Relaxed crystal structures

Y2FeC (C2/m), relaxed in r2SCAN:
{"group": "C2/m", "cell": {"a": 14.429, "b": 3.674, "c": 6.246, "beta": 98.03}, "sites": [["Y", "4i", 0.0945, 0, 0.6905], ["Y", "4i", 0.4059, 0, 0.7968], ["Fe", "4i", 0.2485, 0, 0.3881], ["C", "2a", 0, 0, 0], ["C", "2d", 0, 0.5, 0.5]]}

Y2CuC (C2/m), no spin, relaxed in r2SCAN:
{"group": "C2/m", "cell": {"a": 13.557, "b": 3.776, "c": 6.303, "beta": 100.74}, "sites": [["Y", "4i", 0.0985, 0, 0.7119], ["Y", "4i", 0.3993, 0, 0.7974], ["Cu", "4i", 0.2541, 0, 0.3836], ["C", "2a", 0, 0, 0], ["C", "2d", 0, 0.5, 0.5]]}

Mn2AlC (R-3m), relaxed in r2SCAN:
{"group": "R-3m", "cell": {"a": 2.846, "c": 19.34}, "sites": [["Mn", "6c", 0, 0, 0.277], ["C", "3a", 0, 0, 0], ["Al", "3b", 0, 0, 0.5]]}

Mn2AlC (R-3m), relaxed in PBEsol:
{"group": "R-3m", "cell": {"a": 2.793, "c": 18.951}, "sites": [["Mn", "6c", 0, 0, 0.2775], ["C", "3a", 0, 0, 0], ["Al", "3b", 0, 0, 0.5]]}

Cr2GaC (R-3m), relaxed in r2SCAN:
{"group": "R-3m", "cell": {"a": 2.957, "c": 18.862}, "sites": [["Cr", "6c", 0, 0, 0.2777], ["C", "3a", 0, 0, 0], ["Ga", "3b", 0, 0, 0.5]]}

Mn2SiC (R-3m), relaxed in r2SCAN:
{"group": "R-3m", "cell": {"a": 2.849, "c": 17.901}, "sites": [["Mn", "6c", 0, 0, 0.2738], ["C", "3a", 0, 0, 0], ["Si", "3b", 0, 0, 0.5]]}

Cr2CAs (R-3m), relaxed in r2SCAN:
{"group": "R-3m", "cell": {"a": 3.115, "c": 17.232}, "sites": [["Cr", "6c", 0, 0, 0.275], ["C", "3a", 0, 0, 0], ["As", "3b", 0, 0, 0.5]]}

Mn2BeC (R-3m), relaxed in r2SCAN:
{"group": "R-3m", "cell": {"a": 2.793, "c": 17.868}, "sites": [["Mn", "6c", 0, 0, 0.2704], ["C", "3a", 0, 0, 0], ["Be", "3b", 0, 0, 0.5]]}

Fe2AlC (R-3m), relaxed in PBEsol:
{"group": "R-3m", "cell": {"a": 2.798, "c": 18.186}, "sites": [["Fe", "6c", 0, 0, 0.2782], ["C", "3a", 0, 0, 0], ["Al", "3b", 0, 0, 0.5]]}
